Relaxed structures from a DFT study of the intrinsic stacking fault on (111) in a random zinc-blende In0.75Ga0.25P alloy

They can include metastable forms and reference structures, such as a clean host or a free molecule. Learned potentials proposed many of the starting structures, and made any amorphous part.

The alloy (18 Ga, 54 In and 72 P atoms), relaxed in r2SCAN:
144
Lattice="12.284 -7.0922 0 0 14.1843 0 2.0473 1.182 20.0804" pbc="T T T"
In 8.157 -2.408 0.374
In 2.097 1.19 0.399
In 8.153 4.74 0.442
In 0.061 4.763 0.376
In 4.049 4.788 0.414
Ga 2.131 8.259 0.392
Ga 6.045 8.279 0.377
In 10.181 8.294 0.406
Ga 4.102 11.744 0.437
In 0.067 11.787 0.41
In 6.117 1.157 0.483
In 10.289 1.196 0.476
P 2.036 8.124 2.79
P 6.119 8.224 2.764
P 4.119 11.802 2.814
P 8.204 -2.354 2.901
P 12.385 -2.274 2.941
P 12.323 4.705 2.932
P 2.199 1.263 2.952
P 6.121 1.324 3.041
P 10.127 1.26 3.022
P 8.175 4.612 2.984
P 3.951 4.676 2.983
P 10.267 8.277 2.952
Ga 2.05 5.929 3.731
In 6.086 5.866 3.73
In 4.055 9.399 3.69
In 8.149 9.447 3.75
In 12.36 -4.681 3.776
In 6.143 -1.151 3.779
In 10.245 -1.164 3.804
In 12.327 2.324 3.815
Ga 4.104 2.417 3.776
Ga 8.151 2.375 3.767
In 10.253 5.863 3.803
In 2.093 13.021 3.751
P 8.205 2.361 6.143
P 2.021 6.09 6.143
P 4.086 2.381 6.164
P 12.318 -4.685 6.315
P 6.196 -1.303 6.34
P 6.165 5.946 6.272
P 3.972 9.379 6.255
P 8.16 9.548 6.31
P 1.983 12.925 6.304
P 10.13 -1.245 6.354
P 12.417 2.409 6.396
P 10.392 5.834 6.354
In 6.155 1.158 7.049
Ga 8.179 -2.389 7.114
In 12.326 -2.283 7.136
In 2.07 1.14 7.131
In 10.255 1.197 7.097
In 8.224 4.715 7.099
Ga 12.351 4.707 7.15
In 4.043 4.788 7.071
Ga 2.066 8.279 7.12
In 10.243 8.281 7.109
In 6.091 8.317 7.159
In 4.052 11.738 7.187
P 8.197 -2.371 9.504
P 6.113 1.167 9.597
P 10.229 1.237 9.642
P 3.981 4.779 9.64
P 8.151 4.766 9.641
P 12.386 4.783 9.56
P 2.163 8.197 9.552
P 10.252 8.318 9.644
P 12.468 -2.261 9.693
P 2.09 1.019 9.684
P 6.012 8.349 9.706
P 3.959 11.68 9.751
In 6.093 -1.246 10.421
In 10.268 -1.177 10.418
In 12.373 2.365 10.4
Ga 2.044 12.941 10.441
In 12.361 -4.705 10.462
In 4.079 2.379 10.501
In 8.136 2.387 10.518
In 6.074 5.939 10.539
In 10.259 5.923 10.473
Ga 2.122 5.982 10.47
Ga 4.031 9.388 10.479
In 8.161 9.463 10.491
P 2.017 12.993 12.82
P 12.241 2.38 12.945
P 2.208 6.017 12.876
P 4.077 9.274 12.877
P 12.343 -4.678 12.995
P 6.138 -1.26 12.961
P 10.228 -1.178 12.957
P 4.209 2.449 13.043
P 10.078 5.997 13.028
P 8.205 9.318 13.037
P 8.016 2.449 13.061
P 6.135 5.906 13.11
In 2.075 10.612 13.745
In 4.083 -0.002 13.766
In 8.154 0.016 13.82
In 12.342 -0.018 13.791
In 10.166 3.581 13.801
In 2.112 3.65 13.83
Ga 4.156 7.065 13.807
Ga 8.103 7.081 13.843
In 12.25 7.1 13.785
In 6.107 10.521 13.792
In 10.242 -3.554 13.863
Ga 6.102 3.617 13.869
P 4.207 7.046 16.241
P 8.074 7.172 16.243
P 4.06 -0.044 16.312
P 8.163 -0.035 16.348
P 10.19 3.546 16.329
P 5.99 3.596 16.255
P 12.271 7.127 16.323
P 6.141 10.468 16.338
P 2.064 10.615 16.286
P 10.379 -3.456 16.403
P 12.325 -0.111 16.351
P 2.068 3.725 16.386
In 2.051 1.272 17.15
In 12.283 4.727 17.138
Ga 4.094 4.793 17.08
In 8.094 4.769 17.115
In 2.121 8.227 17.14
Ga 6.119 8.233 17.128
In 8.178 -2.43 17.202
Ga 12.344 -2.336 17.17
In 10.254 1.148 17.163
In 6.103 1.195 17.159
In 10.18 8.307 17.159
In 4.131 11.758 17.218
P 12.31 -2.333 19.547
P 4.126 4.732 19.469
P 6.134 8.364 19.573
P 6.155 1 19.711
P 2.043 1.188 19.684
P 10.259 1.186 19.696
P 8.139 4.72 19.659
P 12.289 4.752 19.666
P 10.065 8.345 19.711
P 2.203 8.375 19.688
P 4.224 11.729 19.773
P 8.072 11.738 19.752

The alloy (18 Ga, 54 In and 72 P atoms), relaxed in r2SCAN:
144
Lattice="12.284 -7.0922 0 0 14.1843 0 -2.0473 1.182 20.0822" pbc="T T T"
In 8.155 -2.408 0.399
In 2.097 1.189 0.406
In 10.266 1.204 0.426
In 8.149 4.724 0.429
In 0.057 4.76 0.366
In 4.057 4.788 0.41
Ga 2.135 8.26 0.411
Ga 6.043 8.27 0.392
In 10.184 8.289 0.382
Ga 4.101 11.747 0.421
In 0.071 11.797 0.438
In 6.132 1.163 0.5
P 4.123 -2.374 2.787
P 2.053 8.122 2.816
P 6.121 8.21 2.785
P 10.278 -5.917 2.92
P 8.207 -2.344 2.933
P 0.098 4.81 2.928
P 2.2 1.259 2.961
P 10.087 1.273 2.959
P 8.172 4.587 2.97
P 3.979 4.675 2.975
P 0.04 11.811 2.967
P 6.152 1.339 3.066
Ga 2.061 5.896 3.71
In -0.007 9.389 3.744
In 4.075 9.429 3.704
In 8.171 9.434 3.727
In 2.119 -1.169 3.778
In 6.124 -1.138 3.776
In 10.264 -1.118 3.773
In 0.065 2.405 3.772
Ga 4.118 2.416 3.757
In 6.116 5.846 3.767
In 10.214 5.864 3.785
Ga 8.179 2.389 3.855
P 4.107 2.373 6.135
P 2.071 5.947 6.112
P 8.205 -4.696 6.278
P 6.025 -1.24 6.333
P 10.216 -1.013 6.316
P -0.01 2.374 6.312
P 8.305 2.42 6.286
P 6.285 5.849 6.322
P 10.156 5.829 6.33
P -0.11 9.37 6.296
P 4.079 9.56 6.273
P 2.122 12.889 6.34
In 2.084 1.152 7.086
In 6.166 1.21 7.067
Ga 10.234 1.215 7.135
In 4.109 4.739 7.054
Ga 8.232 4.696 7.127
In 0.001 4.806 7.113
In 2.024 8.29 7.121
In 6.141 8.285 7.107
Ga 4.091 11.796 7.116
In 8.196 -2.309 7.155
In 10.221 8.226 7.161
In -0.032 11.745 7.178
P 8.277 4.776 9.543
P 4.104 11.806 9.505
P 10.335 1.127 9.562
P 2.03 1.159 9.626
P 6.138 1.237 9.618
P 4.042 4.772 9.606
P 6.152 8.316 9.64
P 8.361 -2.273 9.708
P -0.091 4.79 9.671
P 10.263 8.11 9.707
P 1.921 8.337 9.678
P -0.135 11.686 9.745
In 6.167 -1.173 10.421
In 8.263 2.371 10.413
Ga 10.223 5.842 10.437
In 2.002 12.928 10.43
In 8.251 -4.709 10.485
Ga 10.307 -1.103 10.458
In -0.016 2.376 10.499
In 4.053 2.397 10.508
In 6.152 5.917 10.457
Ga -0.059 9.39 10.462
In 4.059 9.456 10.488
In 1.993 5.948 10.564
P 10.201 5.895 12.817
P 10.395 -1.074 12.87
P -0.011 9.272 12.866
P 8.242 -4.678 13.011
P 6.128 -1.173 12.96
P 0.11 2.446 13.044
P 8.142 2.381 12.953
P 5.978 5.995 13.017
P 4.106 9.317 13.036
P 2.04 12.919 12.968
P 3.925 2.454 13.055
P 2.044 5.907 13.124
In 10.269 3.513 13.74
In 10.301 -3.439 13.831
In 4.053 0.02 13.817
In 8.248 -0.019 13.791
In 6.07 3.585 13.808
Ga 0.059 7.066 13.805
Ga 4.012 7.083 13.849
In 8.15 7.095 13.781
In 2.011 10.518 13.801
In -0.016 14.179 13.766
Ga 2.006 3.613 13.866
In 6.139 10.634 13.865
P 0.115 7.046 16.243
P 3.983 7.173 16.247
P 4.064 -0.039 16.345
P 6.103 3.547 16.333
P 10.259 3.52 16.282
P 1.898 3.595 16.252
P 8.178 7.131 16.318
P 2.049 10.469 16.347
P -0.027 14.138 16.314
P 6.284 -3.457 16.406
P 10.26 -3.366 16.389
P 8.236 -0.109 16.352
In 10.247 -5.823 17.143
In 6.155 1.142 17.149
In 10.316 1.136 17.148
In 8.199 4.733 17.13
Ga 0.002 4.793 17.083
In 4.002 4.765 17.108
Ga 2.026 8.233 17.132
Ga 8.248 -2.334 17.17
In 2.013 1.199 17.167
In 6.087 8.306 17.164
In 0.035 11.756 17.225
In 4.089 11.753 17.213
P 8.207 -2.331 19.547
P 0.034 4.731 19.473
P 4.041 4.712 19.649
P 2.038 8.364 19.578
P 10.239 -5.906 19.677
P 2.068 1.009 19.72
P 6.151 1.174 19.68
P 8.205 4.768 19.657
P 5.966 8.337 19.716
P -1.892 8.379 19.697
P 0.123 11.73 19.782
P 3.981 11.732 19.765

The alloy (18 Ga, 54 In and 72 P atoms), relaxed in r2SCAN:
144
Lattice="12.284 -7.0922 0 0 14.1843 0 0 -2.3641 20.0793" pbc="T T T"
In 0.054 4.76 0.34
In 10.183 -5.888 0.391
In 8.171 -2.417 0.418
In 2.093 1.195 0.401
In 10.274 1.183 0.437
In 4.051 4.787 0.414
Ga 2.139 8.249 0.419
Ga 6.048 8.272 0.367
Ga 4.101 11.731 0.442
In 0.067 11.785 0.428
In 6.122 1.167 0.478
In 8.146 4.727 0.467
P 6.125 8.212 2.746
P 4.118 -2.398 2.816
P 2.052 8.103 2.829
P 10.272 -5.89 2.932
P 0.085 4.815 2.894
P 8.233 -2.36 2.958
P 10.101 1.238 2.972
P 2.192 1.285 2.955
P 6.137 1.352 3.034
P 8.163 4.599 3.018
P 3.959 4.679 2.982
P 0.039 11.799 2.954
In 2.105 -1.143 3.738
In 6.141 -1.125 3.717
Ga 2.025 5.872 3.729
In 0.002 9.381 3.749
In 4.088 9.381 3.723
In 8.142 -4.77 3.762
In 10.288 -1.143 3.846
In 0.062 2.438 3.776
Ga 4.113 2.426 3.769
Ga 8.181 2.357 3.814
In 6.079 5.877 3.762
In 10.237 5.89 3.776
P 1.92 5.846 6.144
P 8.337 2.295 6.215
P 4.119 2.403 6.155
P 8.062 -4.794 6.325
P 12.259 -4.547 6.319
P 2.054 -1.168 6.285
P 6.151 -1.186 6.254
P 12.218 2.276 6.303
P 6.123 6.024 6.314
P 10.272 5.955 6.315
P 4.153 9.337 6.301
P 10.358 -1.128 6.416
In 4.111 -2.417 7.109
In 8.213 -2.364 7.119
In 6.179 1.211 7.064
Ga 10.28 1.174 7.123
In 2.04 1.255 7.115
In 8.197 4.72 7.076
Ga 0.033 4.774 7.133
In 4.032 4.773 7.085
Ga 6.124 8.261 7.121
In 0.011 11.767 7.144
In 10.239 -5.839 7.17
In 2.016 8.18 7.156
P 10.319 1.251 9.54
P 6.145 8.272 9.508
P 4.069 -2.397 9.644
P 6.102 1.238 9.614
P 0.124 4.677 9.56
P 8.199 4.763 9.617
P 10.408 -5.812 9.719
P 8.192 -2.319 9.66
P 1.955 1.239 9.673
P 3.954 4.802 9.651
P 1.911 8.131 9.728
P 0.034 11.655 9.694
In 8.212 -4.728 10.445
In 10.326 -1.165 10.397
Ga 12.275 2.299 10.428
In 4.039 9.375 10.442
In 2.028 -1.172 10.509
In 6.098 -1.145 10.503
Ga 0.077 2.446 10.461
In 4.04 2.412 10.547
In 8.203 2.382 10.478
Ga 1.995 5.849 10.476
In 6.103 5.907 10.459
In 10.299 5.924 10.466
P 12.255 2.349 12.811
P 10.197 -1.16 12.943
P 0.16 2.474 12.87
P 2.04 5.731 12.875
P 8.174 -4.725 12.978
P 8.031 2.45 13.03
P 6.153 5.767 13.013
P 10.29 5.956 12.998
P 4.085 9.37 12.976
P 2.157 -1.1 13.05
P 5.972 -1.089 13.051
P 4.093 2.363 13.113
In 0.034 7.064 13.744
In 10.296 -3.559 13.787
In 6.098 -3.522 13.817
In 8.121 0.035 13.807
In 0.06 0.107 13.826
Ga 2.11 3.521 13.801
Ga 6.058 3.54 13.844
In 10.207 3.548 13.783
In 4.067 6.969 13.804
In 2.031 10.634 13.772
Ga 4.056 0.07 13.865
In 8.185 7.075 13.861
P 2.163 3.503 16.235
P 6.03 3.633 16.241
P 10.282 -3.65 16.348
P 6.109 -3.578 16.346
P 8.147 0 16.334
P 3.947 0.051 16.251
P 10.228 3.582 16.321
P 4.101 6.926 16.349
P 0.019 7.075 16.285
P 2.015 10.594 16.32
P 0.021 0.182 16.383
P 8.328 7.178 16.401
Ga 2.05 1.249 17.072
In 6.05 1.227 17.107
In 10.238 1.186 17.143
In 0.081 4.686 17.137
Ga 4.072 4.688 17.129
In 0.007 11.912 17.15
Ga 10.292 -5.879 17.156
In 8.203 -2.405 17.156
In 4.055 -2.347 17.171
In 8.138 4.757 17.163
In 2.085 8.209 17.227
In 6.139 8.215 17.213
P 10.255 -5.881 19.53
P 2.083 1.185 19.459
P 6.091 1.176 19.649
P 4.087 4.814 19.572
P 4.106 -2.55 19.726
P 8.198 -2.382 19.689
P 10.239 1.209 19.673
P 12.282 4.728 19.685
P 0.161 4.832 19.684
P 8.022 4.785 19.714
P 2.174 8.172 19.785
P 6.036 8.192 19.765

The alloy (18 Ga, 54 In and 72 P atoms), relaxed in r2SCAN:
144
Lattice="12.284 -7.0922 0 0 14.1843 0 -2.0473 1.182 20.0785" pbc="T T T"
In 8.164 -2.415 0.402
In 2.1 1.196 0.393
In 10.276 1.203 0.435
In 8.148 4.726 0.434
In 0.065 4.755 0.351
In 4.039 4.791 0.428
Ga 2.136 8.265 0.422
Ga 6.047 8.278 0.369
In 10.172 8.285 0.406
In 0.069 11.787 0.431
Ga 4.109 11.752 0.427
In 6.131 1.163 0.512
P 4.127 -2.36 2.796
P 2.048 8.137 2.832
P 6.122 8.225 2.752
P 8.22 -2.356 2.938
P 2.197 1.28 2.946
P 0.105 4.795 2.906
P 10.098 1.266 2.97
P 8.158 4.596 2.976
P 3.938 4.686 3.001
P 10.245 8.26 2.952
P 0.035 11.796 2.958
P 6.143 1.338 3.08
In 2.1 -1.145 3.732
Ga 2.017 5.921 3.742
In 6.084 5.867 3.717
In 4.089 9.435 3.691
In 6.148 -1.14 3.778
In 10.288 -1.139 3.755
In 0.049 2.393 3.759
Ga 4.112 2.423 3.774
Ga 8.177 2.386 3.829
In 10.219 5.846 3.791
In -0.006 9.391 3.782
In 8.141 9.434 3.769
P 4.094 2.383 6.145
P 1.904 6.041 6.149
P 8.313 2.412 6.229
P 6.118 5.937 6.25
P 6.189 -1.295 6.328
P 10.376 -1.114 6.289
P -0.042 2.342 6.289
P 10.226 5.745 6.331
P -0.087 9.385 6.345
P 4.186 9.543 6.25
P 8.088 9.498 6.33
P 2.052 12.976 6.273
In 2.027 3.624 7.028
In 4.037 7.131 7.05
In 10.211 -3.49 7.142
In 4.119 0 7.092
In 8.262 0.004 7.112
In 6.174 3.542 7.062
Ga 10.271 3.497 7.135
Ga -0.02 7.131 7.118
In 2.026 10.587 7.135
Ga 6.134 10.627 7.098
In -0.029 14.134 7.142
In 8.197 7.068 7.159
P -0.085 7.162 9.546
P 6.12 10.599 9.489
P 4.072 -0.009 9.638
P 6.165 3.514 9.617
P 2.026 3.588 9.577
P 10.36 3.589 9.57
P 4.064 7.056 9.589
P 10.254 -3.36 9.691
P 8.333 -0.048 9.668
P 8.314 7.021 9.705
P 1.923 10.523 9.685
P -0.122 14.153 9.689
In 8.22 -4.701 10.44
In 6.185 -1.208 10.419
In 8.277 2.372 10.448
Ga 10.263 5.852 10.428
Ga -0.047 9.403 10.411
Ga 10.313 -1.101 10.454
In -0.017 2.397 10.492
In 4.058 2.389 10.497
In 6.14 5.907 10.488
In 1.975 5.95 10.518
In 4.08 9.417 10.476
In 1.985 12.947 10.466
P 10.228 5.889 12.82
P -0.003 9.274 12.835
P 10.41 -1.08 12.872
P 8.236 -4.679 12.98
P 6.153 -1.185 12.964
P 0.115 2.444 13.043
P 8.145 2.384 12.989
P 3.924 2.454 13.049
P 5.969 5.998 13.043
P 4.122 9.306 13.032
P 2.041 12.924 13.003
P 2.038 5.912 13.096
In 10.286 3.51 13.746
In 10.297 -3.449 13.82
In 4.073 0.02 13.81
In 8.264 -0.023 13.801
In 6.064 3.584 13.821
Ga 0.064 7.073 13.795
In 8.161 7.092 13.762
In 2.02 10.509 13.787
In -0.011 14.185 13.792
Ga 2.007 3.619 13.855
Ga 4.002 7.081 13.855
In 6.147 10.625 13.873
P 1.9 3.6 16.24
P 0.116 7.052 16.232
P 4.072 -0.032 16.339
P 6.094 3.549 16.346
P 10.265 3.523 16.286
P 8.183 7.133 16.304
P 3.974 7.172 16.251
P 2.051 10.466 16.338
P -0.03 14.146 16.336
P 6.285 -3.459 16.408
P 10.257 -3.369 16.379
P 8.238 -0.11 16.362
In 10.32 1.138 17.148
In 8.197 4.735 17.123
Ga 0.002 4.795 17.062
In 3.994 4.768 17.124
Ga 2.022 8.235 17.136
In 10.24 -5.819 17.158
Ga 8.25 -2.338 17.171
In 6.159 1.143 17.162
In 2.02 1.205 17.161
In 6.089 8.3 17.153
In 0.044 11.757 17.226
In 4.088 11.758 17.202
P 0.038 4.732 19.449
P 8.212 -2.341 19.547
P 2.035 8.365 19.581
P 10.232 -5.906 19.693
P 2.073 1.012 19.715
P 6.155 1.173 19.694
P 4.031 4.716 19.667
P 8.201 4.764 19.65
P 5.969 8.333 19.703
P -1.885 8.379 19.697
P 0.132 11.731 19.783
P 3.986 11.74 19.752

The alloy (18 Ga, 54 In and 72 P atoms), relaxed in r2SCAN:
144
Lattice="12.284 -7.0922 0 0 14.1843 0 0 -2.3641 20.0797" pbc="T T T"
In 0.06 4.763 0.347
In 10.172 -5.9 0.409
In 8.17 -2.407 0.406
In 2.1 1.197 0.379
In 10.276 1.196 0.446
In 8.149 4.733 0.441
In 4.039 4.792 0.415
Ga 2.139 8.265 0.425
Ga 6.048 8.282 0.371
Ga 4.109 11.747 0.427
In 0.062 11.786 0.434
In 6.124 1.165 0.508
P 4.128 -2.374 2.796
P 2.056 8.13 2.836
P 6.124 8.225 2.752
P 8.234 -2.349 2.943
P 2.202 1.274 2.926
P 0.101 4.805 2.905
P 10.25 -5.928 2.956
P 10.103 1.252 2.982
P 8.165 4.604 2.984
P 3.938 4.681 2.984
P 0.032 11.79 2.961
P 6.138 1.336 3.076
In 2.101 -1.147 3.714
In 0.062 2.398 3.728
Ga 2.025 5.911 3.738
In 6.076 5.866 3.709
In 4.094 9.424 3.714
In 8.144 -4.744 3.762
In 6.148 -1.145 3.763
In 10.295 -1.142 3.809
Ga 4.104 2.424 3.767
Ga 8.176 2.384 3.809
In 10.229 5.848 3.82
In 0.002 9.382 3.783
P 4.078 2.392 6.139
P 1.92 6.02 6.145
P 12.269 -4.74 6.249
P 8.31 2.41 6.2
P 6.099 5.937 6.239
P 8.088 -4.675 6.32
P 6.18 -1.302 6.308
P 2.055 -1.2 6.252
P 12.213 2.28 6.344
P 4.187 9.524 6.282
P 10.383 -1.119 6.359
P 10.247 5.752 6.37
In 6.171 3.536 7.027
Ga 6.135 -3.551 7.109
In 10.237 -3.535 7.142
In 0.005 -0.011 7.149
In 4.121 0.008 7.066
In 8.231 0.013 7.101
Ga 10.27 3.47 7.111
In 2.022 3.621 7.084
Ga 0.032 7.121 7.136
In 4.026 7.108 7.101
In 8.178 7.074 7.12
In 2.029 10.608 7.127
P 6.11 -3.571 9.504
P 10.355 3.461 9.528
P 4.064 0.047 9.603
P 8.209 -0.019 9.648
P 6.122 3.504 9.573
P 0.139 7.144 9.568
P 10.37 -3.603 9.691
P 0.023 0.186 9.695
P 1.951 3.637 9.662
P 3.951 6.974 9.659
P 8.168 7.052 9.653
P 1.926 10.615 9.676
In 8.204 -4.721 10.441
In 10.332 -1.17 10.435
In 10.295 5.89 10.426
Ga 0.009 9.412 10.377
In 4.04 9.403 10.431
In 2.026 -1.151 10.506
In 6.098 -1.188 10.462
Ga 0.06 2.438 10.493
In 4.039 2.409 10.537
In 8.209 2.384 10.475
Ga 1.998 5.883 10.46
In 6.093 5.857 10.489
P 12.258 2.356 12.781
P 0.163 2.46 12.901
P 2.041 5.746 12.87
P 8.186 -4.711 12.981
P 10.197 -1.159 12.98
P 5.971 -1.102 13.024
P 8.024 2.462 13.033
P 6.15 5.755 13.042
P 10.295 5.939 12.971
P 4.093 9.384 12.974
P 2.161 -1.104 13.052
P 4.09 2.366 13.11
In 0.038 7.079 13.744
In 10.304 -3.559 13.813
In 6.107 -3.52 13.827
In 8.109 0.04 13.795
In 0.057 0.086 13.831
Ga 2.111 3.529 13.802
In 10.21 3.541 13.781
In 4.067 6.981 13.803
In 8.196 7.075 13.84
In 2.03 10.631 13.769
Ga 4.061 0.066 13.852
Ga 6.052 3.534 13.864
P 3.95 0.051 16.239
P 2.164 3.508 16.236
P 8.138 0.002 16.327
P 6.026 3.624 16.258
P 10.23 3.58 16.317
P 4.1 6.928 16.35
P 0.024 7.077 16.286
P 2.015 10.594 16.319
P 10.284 -3.654 16.372
P 6.115 -3.579 16.351
P 0.019 0.172 16.387
P 8.337 7.178 16.386
Ga 2.05 1.249 17.059
In 6.045 1.219 17.124
In 10.235 1.181 17.131
In 0.084 4.69 17.146
Ga 4.072 4.692 17.135
Ga 10.294 -5.887 17.17
In 8.204 -2.397 17.162
In 4.059 -2.345 17.159
In 8.138 4.76 17.153
In 2.087 8.214 17.232
In 6.146 8.21 17.205
In 0.005 11.906 17.158
P 2.081 1.19 19.446
P 10.257 -5.887 19.548
P 4.084 4.824 19.58
P 4.117 -2.538 19.712
P 8.199 -2.366 19.695
P 6.082 1.173 19.667
P 10.242 1.213 19.659
P 12.277 4.73 19.693
P 0.163 4.84 19.696
P 8.015 4.793 19.704
P 2.175 8.186 19.788
P 6.039 8.198 19.756

The alloy (18 Ga, 54 In and 72 P atoms), relaxed in r2SCAN:
144
Lattice="12.284 -7.0922 0 0 14.1843 0 2.0473 1.182 20.0804" pbc="T T T"
In 8.164 -2.407 0.41
In 2.097 1.196 0.384
In 10.279 1.199 0.448
In 8.147 4.731 0.433
In 0.06 4.754 0.359
In 4.04 4.785 0.417
Ga 2.135 8.264 0.421
Ga 6.045 8.278 0.356
In 10.174 8.288 0.414
Ga 4.109 11.747 0.415
In 0.063 11.782 0.434
In 6.123 1.16 0.514
P 6.119 8.223 2.734
P 2.05 8.133 2.831
P 4.132 11.813 2.783
P 8.225 -2.342 2.946
P 12.389 -2.297 2.919
P 2.199 1.277 2.935
P 10.113 1.265 2.985
P 8.161 4.605 2.975
P 3.941 4.672 2.986
P 12.316 4.699 2.961
P 10.251 8.27 2.963
P 6.137 1.328 3.081
Ga 2.034 5.914 3.729
In 6.072 5.869 3.703
In 4.091 9.427 3.685
In 8.129 9.442 3.749
In 2.106 13.034 3.701
In 12.349 -4.7 3.775
In 6.139 -1.151 3.79
In 10.294 -1.136 3.791
In 12.294 2.3 3.812
Ga 4.107 2.414 3.78
Ga 8.173 2.385 3.801
In 10.224 5.855 3.799
P 1.937 6.033 6.129
P 4.083 2.373 6.157
P 8.299 2.409 6.187
P 6.085 5.942 6.233
P 4.182 9.528 6.244
P 2.061 12.97 6.233
P 12.272 -4.754 6.31
P 6.162 -1.315 6.345
P 10.376 -1.116 6.335
P 10.233 5.757 6.343
P 8.057 9.502 6.303
P 12.225 2.295 6.386
In 6.17 3.548 7.028
In 10.196 -3.533 7.104
In 4.097 -0.009 7.116
In 8.226 0.013 7.091
Ga 12.32 0.012 7.108
Ga 10.245 3.485 7.091
In 2.045 3.645 7.077
In 4.031 7.142 7.106
In 8.169 7.073 7.105
Ga 6.106 10.603 7.132
In 12.293 7.027 7.15
In 2.069 10.616 7.165
P 12.436 -0.058 9.52
P 10.249 3.507 9.494
P 6.004 10.522 9.544
P 10.214 -3.588 9.641
P 8.165 -0.016 9.635
P 6.114 3.57 9.573
P 2.079 3.748 9.646
P 8.166 7.056 9.633
P 3.969 -0.013 9.672
P 12.416 7.016 9.701
P 3.986 7.178 9.672
P 2.178 10.701 9.728
In 12.351 -4.708 10.448
In 6.071 -1.255 10.422
In 10.303 -1.173 10.413
In 12.338 2.345 10.398
In 4.071 2.403 10.5
In 8.163 2.389 10.471
In 6.071 5.932 10.525
In 10.248 5.882 10.473
Ga 2.089 5.991 10.464
Ga 4.072 9.429 10.459
In 8.126 9.429 10.487
Ga 2.079 12.978 10.471
P 2.197 6.015 12.88
P 4.115 9.29 12.868
P 2.043 13.004 12.851
P 12.348 -4.681 12.987
P 6.136 -1.266 12.969
P 10.259 -1.163 12.958
P 12.226 2.374 12.951
P 4.208 2.451 13.048
P 8.025 2.461 13.028
P 10.071 5.989 13.033
P 8.2 9.31 13.04
P 6.133 5.907 13.101
In 2.084 10.603 13.722
In 10.245 -3.551 13.84
In 4.1 0.007 13.798
In 8.165 0.024 13.786
In 12.353 -0.01 13.827
In 2.109 3.649 13.838
In 10.163 3.578 13.821
Ga 4.157 7.072 13.788
Ga 8.099 7.078 13.849
In 12.251 7.096 13.776
In 6.123 10.528 13.826
Ga 6.108 3.618 13.852
P 5.998 3.598 16.239
P 4.209 7.051 16.228
P 8.074 7.171 16.248
P 4.07 -0.037 16.339
P 8.167 -0.03 16.321
P 10.191 3.547 16.345
P 12.275 7.13 16.315
P 2.069 10.612 16.271
P 10.383 -3.456 16.386
P 12.333 -0.106 16.38
P 2.069 3.723 16.393
P 6.15 10.474 16.363
In 12.292 4.731 17.128
Ga 4.099 4.796 17.063
In 8.092 4.768 17.122
Ga 6.118 8.231 17.132
In 8.195 -2.418 17.2
Ga 12.341 -2.339 17.174
In 10.247 1.144 17.167
In 6.12 1.205 17.162
In 2.051 1.271 17.16
In 2.135 8.233 17.153
In 10.184 8.309 17.151
In 4.128 11.756 17.225
P 4.127 4.733 19.449
P 12.301 -2.341 19.553
P 6.127 8.361 19.577
P 6.165 1.009 19.713
P 2.038 1.182 19.697
P 10.247 1.178 19.7
P 8.128 4.713 19.665
P 12.29 4.758 19.656
P 10.064 8.338 19.701
P 2.209 8.377 19.702
P 8.085 11.743 19.749
P 4.22 11.729 19.782
